Relaxed structures from a DFT study of interstitial N next to interstitial N in AlN (P63mc)

They can include metastable forms and reference structures, such as a clean host or a free molecule. Learned potentials proposed many of the starting structures, and made any amorphous part.

A periodic cell (Al150N152, charge +2), relaxed in r2SCAN:
302
Lattice="15.5355 0 0 -7.7677 13.4541 0 0 0 14.9367" pbc="T T T"
N 4.758 4.246 1.822
N 6.469 7.209 1.822
N 6.245 1.691 1.875
N 0.003 1.793 1.898
N 3.102 1.782 1.902
N 9.325 1.787 1.898
N 12.434 1.79 1.898
N -1.547 4.487 1.902
N 1.57 4.504 1.912
N 7.746 4.497 1.912
N 10.882 4.484 1.898
N -3.104 7.189 1.885
N -0.079 7.203 1.885
N 9.425 7.199 1.875
N 2.836 7.331 1.946
N 4.651 9.842 1.912
N -4.661 9.879 1.894
N -1.577 9.879 1.897
N 1.489 9.92 1.885
N 7.775 9.876 1.902
N -0.011 12.547 1.885
N 3.108 12.55 1.902
N -6.218 12.559 1.898
N -3.119 12.55 1.894
N 6.216 12.555 1.898
Al 5.408 5.846 2.276
Al 1.549 0.89 2.488
Al 4.656 0.873 2.483
Al 7.795 0.854 2.489
Al 10.887 0.895 2.489
Al 13.985 0.895 2.488
Al 6.301 3.401 2.5
Al -0.004 3.572 2.491
Al 3.121 3.566 2.48
Al 9.346 3.573 2.49
Al 12.436 3.577 2.489
Al 1.337 6.247 2.532
Al -1.601 6.278 2.486
Al 7.973 6.296 2.5
Al 10.925 6.275 2.489
Al -3.12 8.977 2.485
Al -0.044 8.994 2.491
Al 6.24 8.968 2.48
Al 9.339 8.985 2.483
Al 3.026 9.171 2.532
Al -4.667 11.663 2.486
Al -1.567 11.666 2.485
Al 1.53 11.7 2.486
Al 4.672 11.671 2.491
Al 7.771 11.666 2.488
N 3.853 6.744 2.595
N 3.949 6.689 3.865
N 5.096 6.026 4.201
N 1.553 0.902 4.389
N 4.662 0.902 4.388
N 7.784 0.885 4.388
N 10.887 0.893 4.387
N 13.987 0.894 4.387
N 6.281 3.512 4.39
N 0.005 3.588 4.39
N 3.124 3.618 4.384
N 9.348 3.572 4.384
N 12.437 3.579 4.387
N -1.601 6.273 4.386
N 1.406 6.289 4.41
N 7.866 6.258 4.39
N 10.893 6.269 4.388
N 6.196 8.939 4.384
N -3.122 8.972 4.389
N -0.028 8.985 4.399
N 9.317 8.965 4.388
N 3.024 9.091 4.41
N -4.669 11.664 4.388
N -1.564 11.671 4.389
N 1.534 11.703 4.386
N 4.663 11.655 4.39
N 7.763 11.657 4.389
Al 6.238 1.738 5.003
Al -0.002 1.791 4.982
Al 3.102 1.788 4.977
Al 9.337 1.781 4.983
Al 12.436 1.789 4.981
Al 4.73 4.321 5.021
Al -1.558 4.479 4.983
Al 1.541 4.484 5
Al 7.815 4.457 4.991
Al 10.894 4.477 4.983
Al -3.125 7.183 4.992
Al -0.122 7.199 5.012
Al 6.39 7.196 5.021
Al 9.381 7.182 5.003
Al -4.669 9.876 4.981
Al -1.587 9.885 4.987
Al 4.654 9.877 5
Al 7.769 9.873 4.977
Al 1.472 9.96 5.012
Al -6.219 12.559 4.981
Al -3.12 12.559 4.981
Al -0.016 12.568 4.992
Al 3.109 12.563 4.983
Al 6.215 12.559 4.982
Al 2.722 7.397 5.086
N 0 1.796 6.879
N 3.107 1.803 6.875
N 6.216 1.788 6.893
N 9.325 1.789 6.88
N 12.431 1.792 6.879
N -1.551 4.488 6.881
N 1.557 4.49 6.89
N 4.67 4.481 6.879
N 7.774 4.48 6.884
N 10.88 4.483 6.88
N -3.111 7.18 6.887
N -0.014 7.185 6.898
N 3.088 7.186 6.873
N 6.221 7.168 6.879
N 9.327 7.176 6.893
N -4.668 9.869 6.878
N -1.565 9.872 6.883
N 1.537 9.873 6.898
N 4.657 9.86 6.89
N 7.76 9.861 6.875
N -6.219 12.559 6.878
N -3.114 12.561 6.878
N -0.006 12.557 6.887
N 3.105 12.552 6.881
N 6.212 12.555 6.879
Al 1.551 0.898 7.47
Al 4.656 0.895 7.476
Al 7.775 0.894 7.482
Al 10.88 0.895 7.473
Al 13.983 0.896 7.472
Al -0.005 3.584 7.477
Al 3.104 3.585 7.486
Al 6.231 3.578 7.491
Al 9.334 3.58 7.474
Al 12.432 3.583 7.473
Al -1.568 6.275 7.488
Al 1.525 6.269 7.506
Al 4.66 6.278 7.468
Al 7.784 6.268 7.491
Al 10.88 6.273 7.482
Al -3.117 8.974 7.477
Al -0.021 8.981 7.494
Al 3.101 8.998 7.506
Al 6.215 8.973 7.486
Al 9.32 8.974 7.476
Al -4.666 11.663 7.471
Al -1.563 11.666 7.477
Al 1.549 11.674 7.488
Al 4.661 11.666 7.477
Al 7.765 11.661 7.47
N 1.554 0.899 9.367
N 4.658 0.898 9.369
N 7.771 0.897 9.374
N 10.878 0.894 9.369
N 13.984 0.895 9.37
N 0.002 3.589 9.372
N 3.11 3.593 9.379
N 6.213 3.589 9.381
N 9.326 3.584 9.368
N 12.432 3.585 9.369
N -1.554 6.277 9.379
N 1.554 6.283 9.389
N 4.655 6.281 9.366
N 7.765 6.278 9.381
N 10.876 6.275 9.374
N -3.111 8.971 9.372
N -0.006 8.972 9.384
N 3.103 8.966 9.389
N 6.211 8.963 9.379
N 9.318 8.971 9.369
N -4.664 11.661 9.367
N -1.557 11.662 9.372
N 1.554 11.661 9.379
N 4.66 11.657 9.372
N 7.766 11.658 9.367
Al 0 1.792 9.961
Al 3.105 1.79 9.96
Al 6.214 1.786 9.958
Al 9.327 1.791 9.961
Al 12.431 1.792 9.96
Al -1.554 4.481 9.964
Al 1.55 4.481 9.969
Al 4.662 4.487 9.973
Al 7.778 4.478 9.959
Al 10.88 4.48 9.961
Al -3.109 7.178 9.962
Al -0.009 7.18 9.972
Al 3.108 7.174 9.985
Al 6.212 7.173 9.973
Al 9.328 7.179 9.958
Al -4.664 9.87 9.959
Al -1.563 9.871 9.965
Al 1.545 9.871 9.972
Al 4.661 9.87 9.969
Al 7.77 9.869 9.96
Al -6.216 12.558 9.956
Al -3.112 12.557 9.959
Al -0.004 12.557 9.962
Al 3.11 12.559 9.964
Al 6.215 12.557 9.961
N 0.001 1.794 11.86
N 3.106 1.792 11.857
N 6.215 1.784 11.852
N 9.327 1.791 11.858
N 12.431 1.792 11.859
N -1.552 4.482 11.861
N 1.551 4.486 11.866
N 4.664 4.488 11.883
N 7.779 4.477 11.851
N 10.88 4.48 11.858
N -3.105 7.178 11.856
N -0.001 7.177 11.868
N 3.114 7.171 11.895
N 6.212 7.17 11.883
N 9.33 7.178 11.852
N -4.663 9.869 11.856
N -1.558 9.869 11.86
N 1.551 9.866 11.868
N 4.658 9.867 11.866
N 7.768 9.867 11.857
N -6.216 12.558 11.855
N -3.111 12.557 11.856
N -0.002 12.553 11.856
N 3.11 12.556 11.861
N 6.214 12.555 11.86
Al 1.552 0.894 12.445
Al 4.659 0.893 12.441
Al 7.774 0.891 12.437
Al 10.88 0.895 12.448
Al 13.983 0.895 12.446
Al 3.098 3.578 12.44
Al 6.233 3.573 12.426
Al 9.332 3.581 12.446
Al 12.432 3.583 12.448
Al -1.559 6.275 12.443
Al 1.542 6.275 12.45
Al 7.789 6.269 12.426
Al 10.883 6.275 12.437
Al -3.112 8.972 12.444
Al -0.01 8.974 12.446
Al 3.104 8.98 12.45
Al 6.217 8.981 12.44
Al 9.323 8.972 12.441
Al -4.664 11.661 12.444
Al -1.558 11.662 12.444
Al 1.553 11.666 12.443
Al 7.769 11.663 12.445
Al -0.003 3.584 12.451
Al 4.667 6.274 12.478
Al 4.662 11.664 12.451
N 1.551 0.894 14.345
N 4.658 0.896 14.342
N 7.782 0.887 14.333
N 10.882 0.893 14.348
N 13.985 0.895 14.347
N 3.093 3.577 14.341
N 6.245 3.562 14.319
N 12.434 3.583 14.348
N -1.559 6.274 14.34
N 7.805 6.264 14.319
N 10.89 6.27 14.333
N -3.112 8.971 14.343
N -0.011 8.975 14.346
N 6.215 8.986 14.341
N 9.321 8.971 14.342
N -4.665 11.662 14.343
N -1.558 11.663 14.343
N 1.555 11.667 14.34
N 7.768 11.662 14.345
N 0.003 3.589 14.355
N 9.332 3.581 14.353
N 1.542 6.283 14.362
N 4.671 6.272 14.444
N 3.097 8.976 14.361
N 4.661 11.657 14.355
Al 0 1.79 14.932
Al 3.102 1.778 14.934
Al 6.228 1.762 14.911
Al 9.328 1.784 14.929
Al 12.433 1.79 14.933
Al 4.674 4.405 14.872
Al -1.554 4.483 14.933
Al 1.55 4.483 14.933
Al 7.782 4.476 14.911
Al 10.886 4.483 14.929
Al -3.107 7.179 14.923
Al -0.03 7.186 14.92
Al 3.079 7.191 14.883
Al 6.289 7.203 14.872
Al 9.355 7.179 14.911
Al -4.661 9.872 14.931
Al -1.568 9.874 14.932
Al 1.529 9.886 14.92
Al 4.66 9.87 14.933
Al 7.778 9.877 14.934
Al -6.215 12.557 14.933
Al -3.113 12.554 14.931
Al -0.004 12.554 14.923
Al 3.108 12.558 14.933
Al 6.217 12.558 14.932

A periodic cell (Al150N152, charge +1, net moment 1 μB), relaxed in r2SCAN:
302
Lattice="15.5355 0 0 -7.7677 13.4541 0 0 0 14.9367" pbc="T T T"
Al 0.01 1.784 0.006
Al 3.109 1.784 0
Al 9.235 1.927 0.033
Al -1.536 4.517 0.001
Al 1.556 4.464 0.001
Al 4.658 4.465 0
Al 7.746 4.52 0
Al 10.873 4.523 0.002
Al -0.024 7.121 0.001
Al 3.107 7.132 0.001
Al 6.229 7.137 0
Al 1.448 9.678 0.002
Al 4.743 9.718 0.005
Al -6.216 12.554 0
N 10.602 0.077 0.142
Al 12.537 1.938 0.055
N 3.196 13.387 1.442
N 3.101 12.018 1.734
N 0.003 1.788 1.904
N 3.111 1.784 1.899
N 6.224 1.787 1.899
N 9.27 1.943 1.925
N 12.519 1.971 1.941
N -1.516 4.536 1.9
N 1.558 4.467 1.9
N 4.66 4.467 1.899
N 7.739 4.527 1.9
N 10.877 4.53 1.913
N 3.108 7.134 1.897
N -3.101 7.194 1.901
N 0 7.152 1.9
N 6.216 7.151 1.899
N 9.315 7.193 1.901
N 1.519 9.755 1.898
N 4.696 9.754 1.899
N -4.661 9.876 1.899
N -1.548 9.866 1.898
N 7.762 9.866 1.9
N -6.219 12.557 1.9
N -3.102 12.558 1.899
N 0.038 12.555 1.889
N 6.181 12.554 1.9
Al 1.557 0.895 2.493
Al 4.666 0.895 2.489
Al 7.786 0.91 2.497
Al 13.981 0.913 2.507
Al 0.004 3.587 2.494
Al 3.109 3.575 2.491
Al 6.214 3.585 2.491
Al 9.286 3.703 2.517
Al 12.474 3.721 2.527
Al -1.55 6.303 2.504
Al 1.55 6.255 2.493
Al 4.666 6.255 2.492
Al 7.766 6.297 2.502
Al 10.874 6.321 2.497
Al -0.032 8.92 2.509
Al 3.107 8.911 2.494
Al 6.246 8.919 2.509
Al -3.11 8.985 2.49
Al 9.324 8.984 2.492
Al 1.465 11.52 2.514
Al 4.743 11.517 2.511
Al -4.66 11.666 2.489
Al -1.55 11.665 2.48
Al 7.767 11.663 2.487
Al 10.898 1.331 2.591
N 1.553 0.897 4.391
N 4.665 0.897 4.388
N 7.779 0.898 4.395
N 10.882 0.929 4.394
N 13.978 0.898 4.403
N -0.004 3.587 4.394
N 3.108 3.582 4.391
N 6.22 3.586 4.391
N 9.324 3.613 4.411
N 12.429 3.618 4.418
N -1.555 6.288 4.401
N 1.552 6.271 4.391
N 4.664 6.271 4.391
N 7.77 6.286 4.399
N 10.875 6.298 4.396
N -3.107 8.979 4.389
N -0.004 8.963 4.402
N 3.107 8.958 4.392
N 6.219 8.963 4.403
N 9.321 8.979 4.39
N 1.554 11.649 4.386
N 4.66 11.649 4.384
N -4.66 11.666 4.388
N -1.545 11.665 4.382
N 7.761 11.664 4.387
Al 0.005 1.794 4.985
Al 3.109 1.79 4.981
Al 6.215 1.793 4.981
Al 9.306 1.817 5.007
Al 12.452 1.82 5.013
Al -1.542 4.499 5.001
Al 1.556 4.477 4.983
Al 4.661 4.477 4.981
Al 7.76 4.497 4.996
Al 10.875 4.513 5.004
Al -3.107 7.189 4.988
Al 0.003 7.169 4.991
Al 3.108 7.16 4.981
Al 6.212 7.169 4.991
Al 9.32 7.189 4.988
Al -4.661 9.874 4.981
Al -1.556 9.871 4.981
Al 1.555 9.85 4.993
Al 4.66 9.851 4.993
Al 7.77 9.87 4.985
Al -6.215 12.559 4.98
Al -3.105 12.559 4.976
Al 0.001 12.559 4.986
Al 3.108 12.561 4.965
Al 6.214 12.558 4.988
N -0.001 1.792 6.883
N 3.107 1.789 6.88
N 6.217 1.792 6.879
N 9.324 1.799 6.894
N 12.427 1.799 6.898
N -1.55 4.487 6.892
N 1.554 4.478 6.88
N 4.661 4.478 6.879
N 7.765 4.486 6.889
N 10.874 4.494 6.896
N -3.107 7.181 6.884
N 0.002 7.171 6.884
N 3.107 7.166 6.875
N 6.211 7.172 6.884
N 9.32 7.181 6.884
N -4.662 9.87 6.878
N -1.555 9.869 6.877
N 1.555 9.866 6.886
N 4.659 9.867 6.886
N 7.767 9.869 6.88
N -6.217 12.557 6.878
N -3.106 12.557 6.875
N 0.005 12.557 6.884
N 3.107 12.564 6.868
N 6.207 12.556 6.886
Al 1.554 0.895 7.471
Al 4.661 0.895 7.469
Al 7.766 0.898 7.474
Al 10.875 0.897 7.485
Al 13.985 0.898 7.477
Al 0.003 3.585 7.475
Al 3.107 3.582 7.47
Al 6.212 3.585 7.472
Al 9.321 3.597 7.48
Al 12.428 3.598 7.481
Al -1.555 6.282 7.474
Al 1.554 6.27 7.469
Al 4.66 6.27 7.47
Al 7.768 6.282 7.473
Al 10.874 6.29 7.477
Al -3.109 8.974 7.47
Al -0.006 8.966 7.464
Al 3.108 8.957 7.464
Al 6.218 8.967 7.467
Al 9.322 8.974 7.471
Al -4.661 11.662 7.467
Al -1.556 11.66 7.467
Al 1.558 11.661 7.475
Al 4.655 11.661 7.478
Al 7.767 11.66 7.47
N 1.551 0.894 9.371
N 4.661 0.894 9.368
N 7.768 0.898 9.37
N 10.874 0.89 9.392
N 13.979 0.897 9.374
N -0.001 3.582 9.372
N 3.107 3.581 9.369
N 6.213 3.583 9.369
N 9.321 3.59 9.375
N 12.426 3.59 9.376
N -1.559 6.277 9.367
N 1.553 6.268 9.366
N 4.66 6.269 9.366
N 7.77 6.278 9.368
N 10.873 6.284 9.372
N -3.11 8.972 9.367
N -0.01 8.96 9.357
N 3.108 8.951 9.354
N 6.218 8.964 9.362
N 9.32 8.972 9.368
N -4.663 11.661 9.366
N -1.556 11.658 9.363
N 1.558 11.656 9.385
N 4.651 11.659 9.388
N 7.765 11.66 9.368
Al -0.002 7.165 9.947
Al 6.213 7.167 9.949
Al 1.551 9.839 9.928
Al 4.659 9.846 9.939
Al -0.011 12.558 9.947
Al 0 1.791 9.963
Al 3.107 1.788 9.957
Al 6.211 1.792 9.959
Al 9.315 1.8 9.96
Al 12.432 1.8 9.961
Al -1.551 4.485 9.955
Al 1.554 4.476 9.958
Al 4.659 4.476 9.958
Al 7.763 4.486 9.955
Al 10.873 4.492 9.96
Al -3.109 7.179 9.957
Al 3.106 7.16 9.954
Al 9.32 7.179 9.957
Al -4.662 9.868 9.956
Al -1.557 9.865 9.952
Al 7.767 9.866 9.954
Al -6.215 12.555 9.958
Al -3.11 12.555 9.957
Al 3.102 12.555 9.989
Al 6.218 12.559 9.954
N 7.759 4.487 11.85
N -0.002 7.152 11.841
N 6.212 7.16 11.845
N 1.548 9.812 11.812
N 4.659 9.829 11.83
N -0.016 12.56 11.844
N -0.006 1.787 11.866
N 3.106 1.785 11.857
N 6.215 1.789 11.859
N 9.318 1.807 11.861
N 12.43 1.806 11.864
N -1.548 4.484 11.851
N 1.553 4.47 11.858
N 4.659 4.472 11.857
N 10.873 4.495 11.859
N -3.108 7.179 11.855
N 3.106 7.153 11.857
N 9.318 7.18 11.855
N -4.663 9.869 11.855
N -1.555 9.864 11.852
N 7.765 9.866 11.854
N -6.217 12.554 11.858
N -3.111 12.554 11.856
N 3.095 12.552 11.943
N 6.218 12.561 11.854
Al 1.553 0.892 12.446
Al 4.66 0.892 12.444
Al 7.768 0.897 12.442
Al 10.874 0.937 12.431
Al -0.002 3.583 12.447
Al 3.107 3.577 12.445
Al 6.214 3.583 12.445
Al 9.313 3.613 12.442
Al 12.432 3.612 12.441
Al -1.559 6.275 12.437
Al 1.548 6.261 12.44
Al 4.663 6.263 12.441
Al 7.768 6.279 12.438
Al 10.873 6.29 12.447
Al -0.018 8.937 12.424
Al 3.103 8.943 12.425
Al 6.224 8.945 12.427
Al -3.112 8.971 12.444
Al 9.321 8.972 12.444
Al 1.492 11.594 12.378
Al 4.698 11.615 12.398
Al -4.663 11.66 12.447
Al -1.564 11.656 12.449
Al 7.771 11.657 12.449
Al 13.976 0.898 12.453
N 1.378 11.395 14.238
N 1.553 0.891 14.347
N 4.663 0.892 14.345
N 7.789 0.894 14.347
N 3.107 3.574 14.346
N 6.218 3.58 14.349
N 9.297 3.669 14.338
N 12.447 3.664 14.338
N -1.57 6.276 14.334
N 1.547 6.258 14.345
N 4.665 6.26 14.345
N 7.774 6.286 14.335
N 10.872 6.304 14.346
N -0.075 8.873 14.321
N 6.267 8.903 14.325
N -3.119 8.976 14.343
N 9.326 8.977 14.344
N 4.765 11.482 14.278
N -4.664 11.664 14.347
N 13.963 0.891 14.365
N 10.903 1.253 14.373
N -0.005 3.578 14.352
N 3.105 8.95 14.351
N -1.56 11.659 14.35
N 7.764 11.659 14.352
Al 3.054 11.793 14.758
Al 6.212 1.784 14.935
Al -3.109 7.187 14.933
Al 9.319 7.188 14.933
Al -4.663 9.872 14.934
Al -1.568 9.857 14.928
Al 7.778 9.859 14.932
Al 0.024 12.532 14.918
Al 6.197 12.537 14.933
Al -3.109 12.554 14.934

A periodic cell (Al150N152), relaxed in r2SCAN:
302
Lattice="15.5355 0 0 -7.7677 13.4541 0 0 0 14.9367" pbc="T T T"
Al 0.002 1.786 0.003
Al 3.108 1.787 0.001
Al 1.554 4.471 -0.001
Al 4.662 4.473 0.002
Al 7.769 4.485 0.006
Al 10.867 4.485 0.011
Al 9.32 7.179 0.001
Al 9.308 1.777 0.089
N 9.767 0.076 0.797
N 3.169 11.998 1.791
N 2.672 13.296 1.827
N -0.013 1.789 1.906
N 3.102 1.79 1.901
N 6.211 1.795 1.905
N 12.431 1.87 1.914
N -1.537 4.503 1.897
N 1.553 4.47 1.899
N 4.655 4.475 1.903
N 10.879 4.539 1.923
N 7.721 4.565 1.905
N -0.01 7.14 1.895
N 3.105 7.144 1.895
N -3.102 7.191 1.9
N 6.206 7.173 1.895
N 9.317 7.197 1.906
N 1.508 9.744 1.878
N 4.692 9.787 1.892
N -4.662 9.875 1.899
N -1.558 9.858 1.896
N 7.766 9.872 1.9
N -0.004 12.53 1.923
N -6.215 12.561 1.897
N -3.112 12.559 1.898
N 6.206 12.558 1.897
N 9.222 2.063 2.044
Al 1.549 0.898 2.488
Al 4.66 0.898 2.487
Al 7.777 0.93 2.518
Al 13.96 0.905 2.499
Al 0.001 3.585 2.49
Al 3.107 3.581 2.489
Al 6.215 3.595 2.491
Al 12.453 3.668 2.497
Al -1.558 6.283 2.492
Al 1.55 6.261 2.485
Al 4.662 6.266 2.487
Al 7.751 6.324 2.499
Al 10.88 6.324 2.499
Al -0.036 8.914 2.488
Al 3.107 8.932 2.476
Al 6.233 8.94 2.492
Al -3.111 8.98 2.487
Al 9.323 8.987 2.491
Al 1.47 11.485 2.512
Al 4.772 11.538 2.534
Al -4.661 11.667 2.486
Al -1.569 11.655 2.481
Al 7.777 11.668 2.484
Al 9.266 3.778 2.562
Al 10.823 1.383 2.7
N 1.551 0.9 4.389
N 4.659 0.901 4.389
N 7.767 0.906 4.419
N 13.973 0.908 4.401
N -0.004 3.591 4.391
N 3.106 3.587 4.39
N 6.218 3.597 4.397
N 12.425 3.61 4.402
N -1.559 6.285 4.393
N 1.55 6.275 4.386
N 4.662 6.279 4.389
N 7.763 6.305 4.401
N 10.876 6.307 4.4
N -3.109 8.979 4.388
N -0.005 8.964 4.39
N 3.108 8.967 4.383
N 6.215 8.975 4.394
N 9.32 8.984 4.392
N -4.662 11.667 4.387
N -1.555 11.662 4.387
N 1.558 11.653 4.386
N 4.673 11.664 4.408
N 7.766 11.669 4.387
N 10.875 0.966 4.49
N 9.315 3.659 4.459
Al 0.003 1.799 4.98
Al 3.106 1.794 4.979
Al 6.205 1.802 4.985
Al 9.283 1.849 5.03
Al 12.457 1.829 5.04
Al -1.548 4.497 4.989
Al 1.554 4.483 4.979
Al 4.658 4.485 4.98
Al 7.747 4.521 5.013
Al 10.881 4.524 5.013
Al -3.105 7.192 4.987
Al 0 7.171 4.981
Al 3.106 7.169 4.972
Al 6.207 7.185 4.988
Al 9.319 7.194 4.99
Al -4.661 9.876 4.981
Al -1.556 9.87 4.976
Al 1.554 9.852 4.985
Al 4.658 9.86 4.988
Al 7.767 9.875 4.981
Al -6.213 12.562 4.979
Al -3.107 12.562 4.976
Al -0.003 12.561 4.976
Al 3.108 12.574 4.973
Al 6.223 12.568 4.993
N 0.002 1.797 6.879
N 3.105 1.794 6.878
N 6.207 1.8 6.882
N 9.31 1.814 6.911
N 12.439 1.81 6.917
N -1.551 4.489 6.885
N 1.553 4.482 6.878
N 4.657 4.485 6.879
N 7.755 4.5 6.902
N 10.882 4.5 6.903
N -3.106 7.182 6.885
N 0 7.171 6.876
N 3.106 7.17 6.87
N 6.21 7.18 6.884
N 9.319 7.183 6.889
N -4.661 9.871 6.88
N -1.556 9.868 6.873
N 1.553 9.862 6.876
N 4.66 9.866 6.879
N 7.767 9.871 6.879
N -6.214 12.56 6.878
N -3.108 12.56 6.875
N 0 12.558 6.875
N 3.106 12.564 6.872
N 6.217 12.563 6.886
Al 1.555 0.898 7.47
Al 4.657 0.897 7.469
Al 7.757 0.9 7.469
Al 10.871 0.906 7.469
Al 13.992 0.901 7.481
Al 0.001 3.589 7.473
Al 3.106 3.586 7.469
Al 6.208 3.592 7.479
Al 9.317 3.61 7.484
Al 12.432 3.606 7.492
Al -1.554 6.282 7.474
Al 1.553 6.275 7.466
Al 4.658 6.277 7.469
Al 7.764 6.29 7.484
Al 10.875 6.293 7.485
Al -3.108 8.975 7.472
Al -0.007 8.965 7.459
Al 3.108 8.96 7.458
Al 6.216 8.971 7.469
Al 9.322 8.977 7.473
Al -4.66 11.664 7.469
Al -1.557 11.66 7.461
Al 1.552 11.66 7.46
Al 4.66 11.662 7.462
Al 7.772 11.662 7.471
N -0.012 8.957 9.35
N 3.112 8.953 9.346
N 1.553 0.895 9.369
N 4.658 0.894 9.366
N 7.76 0.897 9.359
N 10.874 0.893 9.367
N 13.989 0.895 9.369
N -0.002 3.584 9.371
N 3.107 3.584 9.368
N 6.213 3.587 9.374
N 9.321 3.596 9.374
N 12.427 3.595 9.379
N -1.558 6.274 9.37
N 1.552 6.271 9.363
N 4.662 6.272 9.367
N 7.769 6.28 9.379
N 10.874 6.283 9.379
N -3.109 8.969 9.369
N 6.22 8.964 9.363
N 9.322 8.971 9.371
N 1.55 11.649 9.357
N -4.661 11.66 9.368
N -1.56 11.655 9.355
N 4.664 11.654 9.36
N 7.772 11.658 9.366
Al 9.313 1.797 9.944
Al 12.434 1.796 9.944
Al 1.551 9.839 9.918
Al 4.66 9.852 9.937
Al 3.105 12.547 9.938
Al -0.01 12.557 9.936
Al 6.22 12.556 9.947
Al 0.003 1.792 9.964
Al 3.107 1.79 9.96
Al 6.21 1.793 9.958
Al -1.553 4.483 9.966
Al 1.554 4.479 9.959
Al 4.66 4.479 9.962
Al 7.767 4.484 9.968
Al 10.872 4.488 9.971
Al -3.108 7.177 9.963
Al -0.002 7.167 9.952
Al 3.107 7.164 9.953
Al 6.213 7.171 9.959
Al 9.321 7.179 9.966
Al -4.66 9.867 9.96
Al -1.554 9.865 9.953
Al 7.769 9.865 9.958
Al -6.212 12.556 9.96
Al -3.106 12.555 9.959
N 6.209 1.792 11.85
N 9.315 1.791 11.832
N 12.44 1.795 11.832
N -0.005 7.154 11.848
N 1.55 9.807 11.796
N 4.662 9.837 11.829
N 3.103 12.526 11.837
N -0.012 12.557 11.822
N 6.223 12.555 11.841
N 0.001 1.787 11.861
N 3.106 1.787 11.858
N -1.555 4.476 11.863
N 1.553 4.472 11.857
N 4.661 4.475 11.859
N 7.77 4.477 11.866
N 10.871 4.481 11.868
N -3.109 7.173 11.861
N 3.108 7.153 11.85
N 6.215 7.164 11.856
N 9.322 7.175 11.862
N -4.66 9.865 11.858
N -1.553 9.863 11.852
N 7.768 9.863 11.856
N -6.212 12.553 11.859
N -3.105 12.553 11.858
Al 1.519 11.599 12.346
Al 1.555 0.893 12.45
Al 4.663 0.893 12.448
Al 7.766 0.895 12.439
Al 10.874 0.893 12.377
Al 13.979 0.892 12.444
Al -0.001 3.58 12.449
Al 3.108 3.579 12.448
Al 12.424 3.581 12.449
Al -1.559 6.27 12.445
Al 1.551 6.265 12.442
Al 4.663 6.266 12.446
Al 7.771 6.272 12.449
Al -0.006 8.946 12.43
Al 3.106 8.948 12.427
Al -3.106 8.968 12.447
Al 6.218 8.956 12.439
Al 9.323 8.968 12.449
Al 4.681 11.63 12.389
Al -4.657 11.659 12.449
Al 7.771 11.656 12.446
Al 6.216 3.58 12.452
Al 9.321 3.571 12.465
Al 10.873 6.275 12.454
Al -1.547 11.659 12.452
N 10.968 0.901 14.232
N 1.488 11.495 14.19
N 1.553 0.894 14.349
N 4.656 0.894 14.347
N 7.743 0.909 14.32
N 3.107 3.579 14.348
N -1.565 6.266 14.342
N 1.55 6.26 14.344
N 4.665 6.263 14.345
N 7.774 6.277 14.345
N -0.027 8.918 14.327
N 3.113 8.934 14.333
N 6.227 8.95 14.336
N -3.109 8.97 14.345
N 9.323 8.972 14.348
N 4.699 11.6 14.273
N -4.656 11.661 14.348
N 7.768 11.658 14.347
N 13.989 0.891 14.352
N -0.002 3.579 14.35
N 6.215 3.585 14.353
N 9.322 3.575 14.366
N 12.427 3.592 14.353
N 10.872 6.28 14.354
N -1.535 11.662 14.352
Al 3.061 12.377 14.685
Al 6.214 1.787 14.934
Al 12.44 1.799 14.928
Al -1.554 4.482 14.931
Al -0.011 7.145 14.931
Al 3.109 7.148 14.931
Al -3.108 7.177 14.933
Al 6.218 7.162 14.931
Al 1.53 9.787 14.904
Al 4.67 9.828 14.925
Al -4.659 9.869 14.934
Al -1.548 9.864 14.926
Al 7.767 9.862 14.931
Al 6.201 12.545 14.92
Al -6.212 12.555 14.933
Al -3.092 12.555 14.932
Al 0.074 12.557 14.922
